Orthorhombic HfZrV6Ge4 from first principles

HfZrV6Ge4 was built from ZrTi3Ge2 (I4mm; itself a constructed crystal) by replacing 50% of the Zr by Hf in an ordered pattern, then replacing Ti by V.

How was it computed?
We optimised the atoms and lattice with plane-wave r2SCAN in our DFT code, keeping the symmetry. We then ran the hybrid HSE06 (our DFT code) on the result. For comparison we relaxed it with PBEsol (our DFT code).

Computing times, on virtual CPUs of a shared AMD EPYC server
Method | k-points | One run
r2SCAN (our DFT code) | 6×6×6 | 2.5 min on 1 CPU
r2SCAN (GPAW) | 6×6×6 | not given
PBEsol (our DFT code) | 6×6×6 | 93 s on 1 CPU
MS-B86bl (VASP) | 6×6×6 | not given
HISS (our DFT code) | 6×6×6 | 3.2 min on 8 CPUs
HSE06 (our DFT code) | 6×6×6 | 2.3 min on 8 CPUs
One run is the wall time to compute the 12-atom cell from scratch, at fixed geometry with those k-points, plus any analysis of its bands, orbitals and charges, which differs between methods.

HSE06 tends to make a metal's bands too wide and its moments too large, so a GGA is often nearer to measurement. The density of states is a broadened average over interpolated bands, and can be 20% or more from the value at the Fermi level itself.

Where are the atoms?
{"space_group": "Amm2 (No. 38)", "abc_angstrom": [5.12, 5.12, 14.064], "angles": [90, 90, 90], "sites": [["V", "2a", 0, 0, 0.6458], ["V", "2b", 0.5, 0, 0.146], ["V", "8f", 0.2491, 0.2501, 0.3159], ["Ge", "2b", 0.5, 0, 0.9482], ["Ge", "2a", 0, 0, 0.4484], ["Ge", "2b", 0.5, 0, 0.686], ["Ge", "2a", 0, 0, 0.1847], ["Hf", "2a", 0, 0, 0.9965], ["Zr", "2b", 0.5, 0, 0.4977]]}

What is known of its stability?
At 0 K, PBEsol finds it unstable, with imaginary vibration at the zone centre (down to 52i cm⁻¹).

What does the calculation predict?
Formation energy (eV/atom): r2SCAN gives −0.498, PBEsol gives −0.487
Volume per atom (Å³): r2SCAN gives 15.36, PBEsol gives 15.03
Density of states within 0.4 eV of E_F (states/eV per atom): r2SCAN gives 0.49, HSE06 gives 0.33, PBEsol gives 0.57
Highest phonon at Γ (cm⁻¹): PBEsol gives 346

It has no band gap in r2SCAN, and the states at the Fermi level are mainly V d. It has none in HISS or HSE06 either.